Relaxed structures from a DFT study of interstitial Ti in GaAl7N8 (Cm)

They can include metastable forms and reference structures, such as a clean host or a free molecule. Learned potentials proposed many of the starting structures, and made any amorphous part.

A periodic cell (Al28Ga4N32Ti, charge +4), relaxed in HSE06:
65
Lattice="-5.0094 -6.2314 -5.3961 5.0094 -6.2314 5.3961 -5.0098 -6.2314 5.3975" pbc="T T T"
Al -5.094 -7.735 -2.668
N -4.325 -9.396 -1.933
N -4.389 -6.249 -1.841
Al -2.507 -6.207 -1.806
Al -2.301 -9.29 -1.583
Al -0.231 -3.087 -0.151
Al -4.884 -6.393 -0.076
N -1.96 -12.457 0.009
N -6.882 -12.365 -0.03
Al -4.978 -12.414 0.013
Ga -0.027 -12.449 0.021
Ga -5.021 -9.374 0.039
N -6.956 -9.335 -0.008
Ga -0.058 -6.258 0.003
N -2.022 -6.233 0.026
N -2.065 -3.105 -0.006
N -1.848 -9.348 0.143
Al 0.046 -9.338 0.093
Al -7.513 -10.867 0.921
N -4.376 -10.924 0.93
N -4.358 -7.822 0.932
Al -2.597 -4.677 0.9
N 0.679 -1.714 0.945
Al -2.492 -10.912 0.977
N 0.618 -10.904 0.952
Al -2.486 -7.799 0.994
N 0.613 -7.776 0.954
N 0.405 -4.579 0.972
Ti 1.524 -3.371 1.668
N -6.932 -14.039 2.712
Al -5.005 -13.998 2.746
N -1.938 -14.026 2.692
N -6.913 -10.898 2.705
Al -5.02 -10.907 2.699
Al -0.024 -10.909 2.72
Al -5.038 -7.793 2.688
Al -0.027 -7.789 2.72
N -2.065 -4.667 2.709
N -1.915 -10.905 2.769
N -1.922 -7.796 2.786
Al -0.234 -4.792 2.819
Al 2.468 -9.333 3.545
Al -2.563 -15.546 3.623
Al -2.515 -12.462 3.619
N -4.412 -12.446 3.604
Al -2.562 -9.362 3.635
N -4.46 -9.345 3.594
N 0.585 -9.347 3.552
N -4.437 -6.256 3.599
Al -2.559 -6.248 3.619
N 0.569 -6.236 3.615
Al 2.466 -6.225 3.591
N -4.463 -15.548 3.66
N -1.79 -12.573 5.345
Ga 0.078 -9.242 5.358
N -2.002 -9.357 5.522
Al -1.568 -11.045 6.232
Al -2.501 -14.008 6.31
N 0.405 -10.961 6.319
Al 2.449 -7.758 6.312
Al -2.313 -7.601 6.277
N 0.555 -7.718 6.352
N -1.918 -13.991 8.099
N -1.939 -10.82 8.07
Al 0.066 -10.888 8.223

A periodic cell (Al28Ga4N32Ti, charge +3, net moment 1 μB), relaxed in HSE06:
65
Lattice="-5.0094 -6.2314 -5.3961 5.0094 -6.2314 5.3961 -5.0098 -6.2314 5.3975" pbc="T T T"
Al -5.049 -7.769 -2.699
N -4.336 -9.387 -1.894
N -4.381 -6.249 -1.863
Al -2.501 -6.217 -1.829
Al -2.355 -9.304 -1.592
Al -4.863 -6.39 -0.093
Al -0.208 -3.074 -0.135
N -1.951 -12.451 0
Ga -0.012 -12.461 0.016
N -6.872 -12.363 -0.037
Al -4.971 -12.415 0.007
Ga -5.009 -9.373 0.013
N -6.95 -9.327 -0.011
N -2.026 -6.238 0.002
Ga -0.052 -6.242 -0.008
N -2.055 -3.093 -0.024
N -1.841 -9.343 0.126
Al 0.053 -9.331 0.069
Al -7.504 -10.862 0.908
N -4.368 -10.923 0.927
N 0.627 -10.894 0.931
N -4.351 -7.82 0.926
N 0.625 -7.771 0.934
Al -2.567 -4.671 0.886
N 0.335 -4.593 0.949
N 0.671 -1.671 0.911
Al -2.483 -10.908 0.962
Al -2.479 -7.796 0.975
N -6.933 -14.052 2.687
Al -5.009 -14.003 2.725
N -1.913 -14.023 2.682
N -6.901 -10.899 2.694
Al -5.005 -10.905 2.695
Al -0.009 -10.909 2.7
Al -5.022 -7.79 2.682
Al -0.01 -7.777 2.7
N -2.058 -4.661 2.705
N -1.903 -10.902 2.752
N -1.907 -7.786 2.761
Al -0.215 -4.761 2.804
N 0.604 -9.341 3.525
Al 2.485 -9.331 3.534
N -4.44 -15.541 3.644
Al -2.545 -15.537 3.613
N -4.401 -12.452 3.587
Al -2.497 -12.465 3.604
Al -2.541 -9.353 3.619
N -4.446 -9.342 3.589
N -4.416 -6.255 3.587
Al -2.542 -6.241 3.607
N 0.579 -6.227 3.604
Al 2.483 -6.218 3.584
N -1.772 -12.56 5.335
Ga 0.092 -9.229 5.335
N -1.943 -9.333 5.463
Al -1.539 -11.025 6.224
Al -2.371 -7.605 6.243
Al -2.489 -13.998 6.298
N 0.43 -10.957 6.303
Al 2.469 -7.753 6.306
N 0.582 -7.714 6.34
Ti -3.404 -9.691 7.01
N -1.905 -13.988 8.088
N -1.885 -10.841 8.089
Al 0.084 -10.887 8.217

A periodic cell (Al28Ga4N32Ti, charge +2, net moment 2 μB), relaxed in HSE06:
65
Lattice="-5.0094 -6.2314 -5.3961 5.0094 -6.2314 5.3961 -5.0098 -6.2314 5.3975" pbc="T T T"
Al -4.875 -7.626 -2.583
N -4.425 -9.349 -1.884
Al -2.497 -9.349 -1.784
Al -2.464 -6.185 -1.775
N -4.363 -6.139 -1.728
Al -5.037 -12.452 0.028
N -1.947 -12.469 0.012
N -6.92 -12.431 -0.008
N -6.962 -9.349 0.012
Ga -5.023 -9.349 0.003
N -1.911 -9.349 0.006
Al -0.004 -9.349 0.023
N -1.946 -6.229 0.012
Ga -0.003 -6.223 0.007
Ga -0.003 -0.013 0.008
N -2.172 -3.118 0.056
Al -7.512 -10.892 0.922
N -4.392 -10.938 0.9
Al -2.499 -10.906 0.887
N 0.619 -10.886 0.919
N -4.392 -7.761 0.9
Al -2.499 -7.792 0.887
N 0.619 -7.813 0.92
Al -2.662 -4.752 0.869
N 0.667 -4.651 0.963
N 0.667 -1.585 0.963
Ti -0.843 -3.118 1.567
N -1.871 -14.036 2.678
N -6.89 -10.885 2.713
Al -4.993 -10.902 2.684
N -1.861 -10.947 2.668
Al 0.021 -10.894 2.688
Al -4.993 -7.796 2.684
N -1.861 -7.751 2.668
Al 0.021 -7.805 2.688
N -1.871 -4.662 2.678
N -6.927 -14.004 2.751
Al -5.033 -14.016 2.758
Al 0.134 -4.842 2.813
Al -2.38 -9.349 3.434
N -4.29 -9.349 3.476
N -4.432 -15.581 3.617
N -4.383 -12.452 3.57
Al -2.491 -12.469 3.589
N 0.571 -9.349 3.565
Al 2.498 -9.349 3.623
Al 2.545 -6.282 3.622
N -4.383 -6.246 3.57
Al -2.492 -6.229 3.589
Al -2.557 -15.58 3.656
N 0.647 -6.329 3.668
Al -4.125 -9.349 5.264
N -1.91 -12.499 5.388
Al -0.028 -12.478 5.424
N -2.113 -9.349 5.372
Ga -0.013 -9.349 5.394
Al -2.503 -14.038 6.318
Al 2.347 -7.715 6.265
Al -2.416 -10.993 6.357
N 0.482 -10.946 6.354
N 0.482 -7.753 6.354
Al -2.416 -7.705 6.357
N -1.881 -14.044 8.109
N -1.918 -10.926 8.148
Al -0.024 -10.914 8.154

A periodic cell (Al28Ga4N32Ti, charge +1, net moment 1 μB), relaxed in HSE06:
65
Lattice="-5.0094 -6.2314 -5.3961 5.0094 -6.2314 5.3961 -5.0098 -6.2314 5.3975" pbc="T T T"
Al -4.991 -7.775 -2.707
Al -2.442 -9.309 -1.775
N -4.468 -6.232 -1.804
Al -2.551 -6.232 -1.766
Al -2.442 -3.155 -1.774
N -4.33 -9.233 -1.747
N -6.912 -12.464 0.013
Ga -0.018 -12.464 0.015
N -6.989 -9.371 -0.009
Ga -5.066 -9.344 0.022
N -1.897 -9.349 0.016
Al 0.01 -9.343 0.031
Al -4.984 -6.232 0.027
N -1.897 -3.116 0.015
Al 0.01 -3.122 0.031
N -2.313 -6.232 0.08
Al -7.519 -10.921 0.919
N -4.396 -10.925 0.866
Al -2.501 -10.904 0.893
N 0.615 -10.888 0.919
Al -2.661 -7.881 0.882
Al -2.661 -4.584 0.881
N 0.616 -1.577 0.919
N 0.659 -7.899 1.018
N -4.513 -7.793 0.979
N 0.659 -4.565 1.018
Ti -0.812 -6.232 1.526
Al -4.991 -14.038 2.634
Al -4.991 -10.89 2.634
N -1.861 -14.065 2.674
N -6.886 -13.991 2.714
N -6.886 -10.936 2.714
N -1.861 -10.862 2.674
Al 0.019 -10.921 2.689
N -1.864 -7.788 2.677
N -1.864 -4.676 2.676
Al 0.134 -7.975 2.812
Al -5.044 -7.794 2.756
Al 0.134 -4.49 2.812
N -4.204 -12.464 3.282
Al -2.336 -12.464 3.514
N 0.548 -6.232 3.544
N -4.421 -15.562 3.607
Al -2.517 -15.579 3.587
N 0.679 -9.463 3.649
N -4.421 -9.366 3.607
Al -2.517 -9.349 3.587
N -4.394 -6.232 3.578
Al -2.517 -6.232 3.647
Al 2.483 -6.232 3.6
Ga -4.626 -12.464 5.044
N -1.948 -12.464 5.388
Ga -0.056 -9.352 5.418
N -1.979 -9.325 5.387
Al -0.006 -6.232 5.384
N 3.041 -6.232 5.394
Al -2.475 -14.045 6.328
Al -2.475 -10.882 6.328
Al -2.51 -7.775 6.315
N 0.613 -7.772 6.262
Al 2.508 -7.792 6.289
N 0.496 -10.903 6.375
N -1.924 -14.028 8.139
N -1.924 -10.9 8.139
Al -0.035 -10.903 8.152

A periodic cell (Al28Ga4N32Ti, net moment 2 μB), relaxed in HSE06:
65
Lattice="-5.0094 -6.2314 -5.3961 5.0094 -6.2314 5.3961 -5.0098 -6.2314 5.3975" pbc="T T T"
Al -4.983 -7.782 -2.716
Al -2.443 -9.309 -1.769
N -4.328 -9.24 -1.753
N -4.468 -6.232 -1.848
Al -2.443 -3.155 -1.769
Al -2.538 -6.232 -1.745
N -6.917 -12.464 0.013
N -1.964 -12.464 0.007
Ga -0.013 -12.464 0.017
N -6.992 -9.369 -0.004
Ga -5.074 -9.351 0.013
N -1.899 -9.346 0.024
Al 0.013 -9.307 0.042
Al -4.816 -6.232 0.047
Al 0.014 -3.157 0.042
N -1.899 -3.118 0.024
N -2.598 -6.232 0.107
N -4.395 -10.926 0.849
Al -7.521 -10.917 0.919
Al -2.5 -10.906 0.902
N 0.615 -10.879 0.907
Al -2.68 -7.892 0.913
Al -2.68 -4.573 0.913
N 0.615 -1.586 0.907
N 0.686 -7.889 1.027
N -4.533 -7.848 1.016
N 0.686 -4.576 1.027
Ti -0.821 -6.232 1.465
Al -4.974 -14.032 2.622
Al -4.974 -10.896 2.622
N -1.846 -14.079 2.675
N -6.877 -13.992 2.713
N -6.877 -10.935 2.713
Al 0.027 -10.914 2.68
N -1.846 -10.849 2.676
N -1.869 -7.794 2.699
N -1.869 -4.671 2.699
Al 0.121 -7.963 2.799
Al -5.054 -7.806 2.775
Al 0.121 -4.502 2.799
N -4.113 -12.464 3.194
Al -2.281 -12.464 3.54
N 0.549 -6.232 3.548
Al -2.517 -15.577 3.597
N -4.421 -15.548 3.618
N 0.682 -9.456 3.643
N -4.421 -9.379 3.618
Al -2.517 -9.35 3.597
N -4.397 -6.232 3.578
Al -2.519 -6.232 3.636
Al 2.477 -6.232 3.608
Ga -4.773 -12.464 4.896
N -1.862 -12.464 5.397
N -1.983 -9.327 5.392
Ga -0.065 -9.345 5.409
Al -0.008 -6.233 5.377
N 0.614 -7.77 6.245
Al -2.459 -14.016 6.323
Al -2.459 -10.912 6.323
Al -2.512 -7.779 6.316
Al 2.51 -7.79 6.298
N 0.476 -10.848 6.413
N -1.925 -14.026 8.155
N -1.925 -10.902 8.155
Al -0.044 -10.89 8.172

A periodic cell (Al28Ga4N32Ti, charge -1, net moment 1 μB), relaxed in HSE06:
65
Lattice="-5.0094 -6.2314 -5.3961 5.0094 -6.2314 5.3961 -5.0098 -6.2314 5.3975" pbc="T T T"
Al -4.993 -7.74 -2.598
Al -2.187 -3.095 -1.948
N -4.343 -9.326 -1.836
Al -2.456 -9.326 -1.832
N -4.391 -6.169 -1.785
Al -2.499 -6.216 -1.822
N -1.896 -12.386 -0.059
N -1.896 -6.267 -0.06
N -6.949 -12.466 0.015
N -6.959 -9.326 0.02
Ga -5.01 -9.326 -0.007
N -1.9 -9.326 -0.028
Al 0.006 -9.326 0.007
N -1.854 -3.095 0.001
N -4.4 -10.947 0.839
Al -2.516 -10.887 0.844
Al -2.516 -7.766 0.844
N -4.4 -7.706 0.839
Al -7.525 -10.889 0.894
N 0.611 -10.837 0.92
N 0.611 -7.815 0.92
Al -2.229 -4.754 0.986
N 0.425 -4.728 0.995
N 0.425 -1.462 0.995
N -6.906 -14.005 2.644
Al -4.96 -14.014 2.65
N -6.857 -10.978 2.635
Al -5.014 -10.976 2.597
Al -5.014 -7.676 2.597
N -1.936 -10.852 2.661
Al 0.033 -10.82 2.747
N -1.936 -7.801 2.661
Al 0.033 -7.833 2.747
N -1.835 -13.997 2.818
N -1.835 -4.656 2.818
Al 0.017 -4.681 2.798
N 0.97 -9.326 3.327
N -4.664 -9.326 3.411
Al -2.8 -9.326 3.377
N -4.414 -15.558 3.604
Al -2.508 -15.558 3.622
N -4.366 -12.444 3.56
Al -2.485 -12.421 3.604
N 0.619 -6.252 3.611
N -4.366 -6.208 3.56
Al -2.485 -6.232 3.604
Al 2.51 -6.206 3.574
Ga -1.123 -9.326 5.172
N -2.918 -9.326 5.317
Ga -5.004 -18.596 5.365
Ga -5.004 -12.52 5.365
N -1.94 -12.418 5.411
Al 0.012 -12.288 5.404
Al -4.862 -9.326 5.39
Ti 0.951 -9.326 5.365
Al 0.012 -6.365 5.404
Al -2.515 -13.995 6.29
Al -2.699 -10.965 6.328
Al -2.699 -7.687 6.328
Al 2.78 -7.667 6.382
N 0.945 -11.065 6.453
N 0.945 -7.588 6.454
N -1.848 -13.906 8.032
N -1.896 -10.879 8.041
Al 0.049 -10.87 8.046

A periodic cell (Al28Ga4N32Ti, charge -2), relaxed in HSE06:
65
Lattice="-5.0094 -6.2314 -5.3961 5.0094 -6.2314 5.3961 -5.0098 -6.2314 5.3975" pbc="T T T"
Al -4.99 -7.732 -2.602
Al -2.168 -3.095 -1.946
N -4.352 -9.327 -1.841
Al -2.466 -9.326 -1.83
N -4.394 -6.163 -1.787
Al -2.502 -6.203 -1.816
N -1.882 -12.379 -0.066
N -1.882 -6.274 -0.066
N -6.964 -12.459 0.015
N -6.968 -9.326 0.02
Ga -5.018 -9.326 -0.01
N -1.905 -9.326 -0.027
Al 0.004 -9.326 0.008
N -1.842 -3.095 -0.004
N -4.407 -10.948 0.822
Al -2.523 -10.892 0.84
Al -2.522 -7.761 0.84
N -4.407 -7.705 0.822
Al -7.532 -10.885 0.907
N 0.605 -10.83 0.935
N 0.605 -7.823 0.935
Al -2.203 -4.756 0.974
N 0.409 -4.744 0.989
N 0.409 -1.446 0.989
Al -4.99 -14.056 2.581
N -6.834 -10.979 2.636
Al -4.988 -10.976 2.594
N -1.947 -10.87 2.646
N -1.947 -7.783 2.646
Al -4.989 -7.677 2.594
N -6.94 -13.989 2.668
N -1.83 -14.004 2.818
Al 0.014 -10.793 2.788
Al 0.014 -7.86 2.788
Al 0.019 -4.689 2.794
N -1.83 -4.649 2.818
N 1.022 -9.326 3.307
N -4.625 -9.326 3.399
Al -2.719 -9.326 3.442
N -4.374 -12.472 3.54
N -4.374 -6.181 3.54
N -4.419 -15.558 3.599
Al -2.515 -15.558 3.619
Al -2.496 -12.431 3.594
N 0.616 -6.258 3.609
Al -2.496 -6.221 3.595
Al 2.508 -6.219 3.58
Ga -4.996 -18.575 5.35
Ga -4.996 -12.54 5.35
N -2.953 -9.326 5.343
Ga -1.13 -9.326 5.338
N -1.955 -12.425 5.411
Al 0.004 -12.276 5.395
Al -4.855 -9.326 5.383
Ti 0.922 -9.326 5.365
Al 0.004 -6.377 5.395
Al -2.523 -13.999 6.303
Al -2.703 -10.96 6.337
Al -2.704 -7.693 6.337
N 0.988 -11.098 6.434
Al 2.807 -7.666 6.37
N 0.989 -7.554 6.434
N -1.825 -13.905 8.032
Al 0.019 -10.828 7.977
N -1.93 -10.895 8.064

A periodic cell (Al28Ga4N32Ti, charge -4), relaxed in HSE06:
65
Lattice="-5.0094 -6.2314 -5.3961 5.0094 -6.2314 5.3961 -5.0098 -6.2314 5.3975" pbc="T T T"
Al -4.905 -7.783 -2.717
Al -2.479 -9.344 -1.762
N -4.267 -6.233 -1.85
Al -2.479 -3.122 -1.762
N -4.356 -9.226 -1.688
Al -2.274 -6.234 -1.685
Ga -0.082 -12.465 0.006
N -1.927 -9.364 0.042
N -7.056 -9.254 0.044
Al -0.026 -9.286 0.028
Ga -5.13 -9.194 0.049
Al -4.734 -6.233 0.012
Al -0.024 -3.185 0.026
N -1.927 -3.104 0.042
N -6.937 -12.465 0.06
Al -5.033 -12.465 0.072
N -2.233 -6.234 0.212
N -4.488 -10.805 0.782
Al -7.552 -10.862 0.904
Al -2.583 -10.936 0.949
N 0.593 -10.903 0.868
N 0.592 -1.565 0.867
N -4.38 -7.78 1.038
Al -2.514 -7.847 1.014
Ti 0.09 -6.23 0.976
Al -2.514 -4.621 1.013
N 0.555 -8.145 1.3
N 0.558 -4.321 1.304
N -3.88 -12.461 2.536
Al -5.004 -14.069 2.602
Al -5.005 -10.857 2.599
N -6.919 -14.057 2.669
N -1.773 -14.101 2.674
N -6.919 -10.872 2.668
Al 0.105 -10.915 2.679
N -1.772 -10.828 2.674
Al -5.038 -7.777 2.754
N -1.938 -7.824 2.843
N -1.938 -4.643 2.843
Al -0.055 -7.95 2.966
Al -0.055 -4.517 2.969
Al -2.235 -12.464 3.53
Al 2.411 -6.233 3.497
N -4.424 -15.596 3.595
N -4.423 -9.332 3.594
N -4.404 -6.233 3.601
N 0.5 -6.234 3.639
Al -2.548 -15.509 3.654
N 0.653 -9.47 3.709
Al -2.547 -9.421 3.654
Al -2.52 -6.234 3.669
Ga -4.595 -12.461 4.285
N -1.572 -12.465 5.299
Ga -0.119 -9.502 5.446
N -2.046 -9.444 5.441
N 2.97 -6.234 5.378
N 0.524 -7.892 6.182
Al -2.647 -13.779 6.331
Al -2.644 -11.15 6.332
Al -2.544 -7.836 6.301
Al 2.429 -7.764 6.343
N 0.629 -10.918 6.434
N -1.89 -14.036 8.158
N -1.89 -10.894 8.159
Al -0.028 -10.92 8.15

A periodic cell (Al28Ga4N32Ti, charge -3, net moment 1 μB), relaxed in HSE06:
65
Lattice="-5.0094 -6.2314 -5.3961 5.0094 -6.2314 5.3961 -5.0098 -6.2314 5.3975" pbc="T T T"
Al -4.976 -7.723 -2.602
Al -2.126 -3.095 -1.915
N -4.351 -9.326 -1.843
Al -2.47 -9.326 -1.838
N -4.399 -6.152 -1.785
Al -2.508 -6.185 -1.834
N -1.885 -6.254 -0.09
N -6.983 -12.451 0.011
N -6.991 -9.326 0.023
Ga -5.043 -9.327 -0.018
N -1.924 -9.326 -0.037
Al -0.014 -9.326 0.032
N -1.774 -3.095 0.009
N -4.437 -10.955 0.795
Al -2.558 -10.919 0.797
N -4.437 -7.698 0.795
Al -2.558 -7.734 0.797
Al -7.552 -10.882 0.924
N 0.583 -10.814 0.975
N 0.583 -7.839 0.975
Al -2.186 -4.755 0.989
N 0.441 -4.746 0.997
N 0.441 -1.444 0.997
Al -4.993 -14.04 2.612
N -6.812 -10.978 2.63
Al -4.966 -10.979 2.589
N -2.028 -10.947 2.569
Al -4.966 -7.674 2.589
N -2.028 -7.706 2.569
N -6.932 -13.992 2.666
N -1.819 -14.015 2.827
Al 0.033 -4.698 2.794
N -1.819 -4.638 2.827
Al -0.051 -10.734 2.874
Al -0.051 -7.919 2.874
N -4.605 -9.326 3.384
Al -2.679 -9.326 3.377
N 1.084 -9.326 3.383
N -4.426 -15.558 3.612
Al -2.519 -15.558 3.621
N -4.389 -12.48 3.565
Al -2.516 -12.446 3.585
N 0.61 -6.27 3.611
N -4.389 -6.173 3.565
Al -2.516 -6.207 3.585
Al 2.501 -6.236 3.562
Ga -1.079 -9.326 5.048
N -2.932 -9.326 5.348
N 3.124 -6.168 5.307
Ga -4.994 -18.571 5.384
Ga -4.993 -12.545 5.384
N -1.973 -12.433 5.408
Al -0.019 -12.254 5.388
Al -4.815 -9.326 5.381
Al -0.019 -6.399 5.388
Ti 1.003 -9.326 5.486
Al -2.543 -14.002 6.32
Al -2.649 -10.918 6.314
Al -2.649 -7.735 6.313
Al 2.824 -7.666 6.385
N 0.992 -11.118 6.469
N 0.992 -7.535 6.469
N -1.803 -13.906 8.026
Al 0.016 -10.844 8.008
N -1.922 -10.892 8.062

A periodic cell (Al28Ga4N32Ti, charge +1, net moment 3 μB), relaxed in HSE06:
65
Lattice="-5.0094 -6.2314 -5.3961 5.0094 -6.2314 5.3961 -5.0098 -6.2314 5.3975" pbc="T T T"
Al -4.961 -7.807 -2.643
Al -2.365 -3.326 -1.92
N -4.378 -9.369 -1.814
Al -2.491 -9.331 -1.786
Al -2.517 -6.278 -1.791
N -4.41 -6.245 -1.779
Al -7.526 -9.376 -1.738
Al -5.078 -12.436 0.037
Ga -5.029 -9.359 0.014
N -1.915 -9.366 0.01
Al -0.011 -9.37 0.013
Al -5.018 -6.245 0.017
N -1.971 -6.242 0.008
Ga -0.023 -6.236 0.015
N -1.943 -3.107 -0.002
Al -0.019 -3.124 0.005
Ga -0.021 -0.025 -0.006
N -6.979 -9.376 0.051
Al -7.542 -10.955 0.89
N -4.399 -10.94 0.919
Al -2.518 -10.918 0.906
N 0.587 -10.914 0.913
N -4.419 -7.772 0.929
Al -2.528 -7.809 0.897
N 0.589 -7.832 0.909
Al -2.517 -4.677 0.907
N 0.588 -4.639 0.924
N 0.579 -1.604 0.939
N -6.847 -11.048 2.641
Al -0.072 -7.815 2.647
N -6.919 -14.034 2.704
Al -5.016 -14.031 2.749
Al -4.96 -10.963 2.695
Al -0.019 -10.953 2.69
N -1.925 -10.93 2.71
Al -5.028 -7.803 2.7
N -1.941 -7.811 2.693
N -1.927 -4.674 2.711
Al -0.022 -4.663 2.701
N -1.835 -14.041 2.858
N 0.666 -9.437 3.482
Al 2.596 -6.053 3.489
N -4.406 -15.586 3.627
N -4.373 -12.485 3.599
N -4.461 -9.369 3.596
Al -2.548 -9.363 3.577
N -4.424 -6.241 3.553
Al -2.518 -6.249 3.583
N 0.615 -6.185 3.559
Al -2.49 -12.465 3.663
Ti 1.585 -7.824 4.512
Ga -0.084 -9.405 5.42
N -1.997 -9.349 5.376
N -1.941 -6.261 5.381
N 3.015 -6.268 5.39
N -1.915 -12.463 5.45
Al -2.532 -14.031 6.319
Al -2.533 -10.897 6.288
N 0.609 -10.949 6.315
Al -2.527 -7.799 6.31
N 0.659 -7.744 6.425
Al 2.623 -7.795 6.549
N -1.846 -10.81 8.042
N -1.942 -14.031 8.133
Al 0.043 -10.882 8.092

A periodic cell (Al28Ga4N32Ti, charge +4), relaxed in DD-RSH-CAM:
65
Lattice="-5.0094 -6.2314 -5.3961 5.0094 -6.2314 5.3961 -5.0098 -6.2314 5.3975" pbc="T T T"
Al -5.093 -7.735 -2.668
N -4.321 -9.396 -1.939
N -4.391 -6.249 -1.84
Al -2.51 -6.206 -1.805
Al -2.298 -9.29 -1.585
Al -4.884 -6.392 -0.075
Al -0.234 -3.088 -0.149
N -1.962 -12.457 0.009
N -6.884 -12.368 -0.028
Al -4.979 -12.415 0.015
Ga -0.025 -12.448 0.02
Ga -5.02 -9.374 0.04
N -6.958 -9.336 -0.007
Ga -0.054 -6.256 0.004
N -2.022 -6.232 0.026
N -2.067 -3.104 -0.006
N -1.85 -9.347 0.14
Al 0.045 -9.338 0.093
Al -7.514 -10.868 0.921
N -4.376 -10.926 0.931
N -4.358 -7.819 0.932
Al -2.595 -4.678 0.902
N 0.681 -1.719 0.948
Al -2.493 -10.911 0.976
N 0.618 -10.901 0.952
Al -2.487 -7.799 0.993
N 0.614 -7.779 0.955
N 0.401 -4.573 0.975
Ti 1.525 -3.373 1.666
N -6.93 -14.039 2.712
Al -5.002 -13.997 2.746
N -1.937 -14.026 2.693
N -6.914 -10.899 2.705
Al -5.02 -10.908 2.7
Al -0.023 -10.907 2.72
Al -5.038 -7.792 2.688
Al -0.028 -7.791 2.719
N -2.064 -4.668 2.711
N -1.915 -10.904 2.768
N -1.924 -7.796 2.784
Al -0.234 -4.793 2.817
N 0.586 -9.346 3.55
Al 2.467 -9.333 3.544
Al -2.563 -15.547 3.624
Al -2.513 -12.461 3.619
N -4.409 -12.446 3.602
Al -2.564 -9.363 3.634
N -4.463 -9.344 3.596
N -4.435 -6.255 3.596
Al -2.559 -6.249 3.619
N 0.565 -6.236 3.615
Al 2.462 -6.227 3.591
N -4.463 -15.548 3.659
N -1.788 -12.572 5.346
Ga 0.082 -9.242 5.359
N -2.004 -9.36 5.526
Al -1.563 -11.046 6.232
Al -2.501 -14.009 6.309
N 0.403 -10.962 6.32
Al 2.449 -7.757 6.313
Al -2.311 -7.602 6.279
N 0.557 -7.716 6.353
N -1.918 -13.991 8.098
N -1.942 -10.819 8.066
Al 0.067 -10.888 8.222

A periodic cell (Al28Ga4N32Ti, charge +3, net moment 1 μB), relaxed in DD-RSH-CAM:
65
Lattice="-5.0094 -6.2314 -5.3961 5.0094 -6.2314 5.3961 -5.0098 -6.2314 5.3975" pbc="T T T"
Al -5.049 -7.768 -2.698
N -4.334 -9.386 -1.898
N -4.382 -6.249 -1.862
Al -2.503 -6.217 -1.828
Al -2.352 -9.305 -1.593
Al -4.862 -6.39 -0.092
Al -0.212 -3.077 -0.134
N -1.953 -12.45 -0.001
Ga -0.011 -12.461 0.016
N -6.874 -12.366 -0.036
Al -4.971 -12.414 0.008
Ga -5.007 -9.372 0.013
N -6.952 -9.327 -0.011
N -2.027 -6.239 0.002
Ga -0.049 -6.239 -0.006
N -2.058 -3.092 -0.025
N -1.842 -9.343 0.124
Al 0.052 -9.331 0.07
Al -7.505 -10.862 0.907
N -4.369 -10.924 0.928
N 0.628 -10.891 0.932
N -4.351 -7.817 0.927
N 0.625 -7.774 0.934
Al -2.564 -4.672 0.887
N 0.671 -1.673 0.913
Al -2.485 -10.908 0.961
Al -2.481 -7.796 0.974
N 0.327 -4.589 0.951
N -6.933 -14.053 2.686
Al -5.007 -14.002 2.725
N -1.913 -14.023 2.683
N -6.902 -10.9 2.693
Al -5.006 -10.906 2.695
Al -0.008 -10.907 2.7
Al -5.022 -7.789 2.683
Al -0.011 -7.778 2.699
N -2.058 -4.662 2.707
N -1.902 -10.902 2.751
N -1.908 -7.787 2.761
Al -0.217 -4.761 2.801
N 0.605 -9.339 3.523
Al 2.483 -9.33 3.533
N -4.44 -15.541 3.643
Al -2.546 -15.537 3.614
N -4.399 -12.452 3.585
Al -2.495 -12.464 3.605
Al -2.542 -9.355 3.619
N -4.448 -9.342 3.591
N -4.415 -6.254 3.585
Al -2.542 -6.241 3.607
N 0.576 -6.226 3.604
Al 2.481 -6.22 3.584
N -1.769 -12.557 5.338
Ga 0.097 -9.229 5.335
N -1.94 -9.338 5.465
Al -1.53 -11.026 6.224
Al -2.37 -7.607 6.243
Al -2.489 -13.998 6.297
N 0.429 -10.958 6.304
Al 2.468 -7.751 6.306
N 0.583 -7.711 6.341
Ti -3.402 -9.69 7.01
N -1.904 -13.988 8.087
N -1.884 -10.842 8.084
Al 0.085 -10.887 8.217

A periodic cell (Al28Ga4N32Ti, charge +2, net moment 2 μB), relaxed in DD-RSH-CAM:
65
Lattice="-5.0094 -6.2314 -5.3961 5.0094 -6.2314 5.3961 -5.0098 -6.2314 5.3975" pbc="T T T"
Al -4.873 -7.628 -2.585
N -4.423 -9.349 -1.886
Al -2.494 -9.349 -1.785
Al -2.466 -6.185 -1.774
N -4.365 -6.142 -1.731
Al -5.038 -12.451 0.028
N -1.95 -12.47 0.012
N -6.92 -12.431 -0.008
N -6.965 -9.349 0.012
Ga -5.022 -9.349 0.004
N -1.912 -9.349 0.006
Al -0.004 -9.349 0.024
N -1.95 -6.228 0.012
Ga -0.002 -6.222 0.007
Ga -0.002 -0.013 0.007
N -2.187 -3.118 0.057
Al -7.513 -10.891 0.923
N -4.392 -10.939 0.902
Al -2.5 -10.907 0.887
N 0.618 -10.885 0.921
N -4.392 -7.759 0.902
Al -2.5 -7.791 0.887
N 0.619 -7.814 0.921
Al -2.666 -4.752 0.868
N 0.671 -4.648 0.962
N 0.671 -1.588 0.962
Ti -0.841 -3.118 1.567
N -1.871 -14.037 2.677
N -6.89 -10.886 2.714
Al -4.992 -10.902 2.685
N -1.861 -10.946 2.667
Al 0.02 -10.893 2.688
Al -4.992 -7.797 2.685
N -1.861 -7.753 2.668
Al 0.02 -7.805 2.688
N -1.871 -4.661 2.677
N -6.926 -14.003 2.751
Al -5.033 -14.015 2.757
Al 0.136 -4.84 2.811
Al -2.381 -9.349 3.433
N -4.288 -9.349 3.482
N -4.433 -15.581 3.616
N -4.381 -12.452 3.568
Al -2.49 -12.469 3.588
N 0.571 -9.349 3.561
Al 2.497 -9.349 3.625
Al 2.543 -6.282 3.622
N -4.381 -6.246 3.568
Al -2.49 -6.229 3.588
Al -2.558 -15.58 3.658
N 0.645 -6.325 3.665
Al -4.114 -9.349 5.267
N -1.91 -12.499 5.389
Al -0.028 -12.479 5.424
N -2.113 -9.349 5.372
Ga -0.005 -9.349 5.394
Al -2.504 -14.039 6.319
Al 2.343 -7.715 6.264
Al -2.414 -10.994 6.357
N 0.481 -10.951 6.354
Al -2.414 -7.704 6.358
N 0.481 -7.748 6.354
N -1.881 -14.044 8.11
N -1.917 -10.927 8.147
Al -0.024 -10.916 8.153
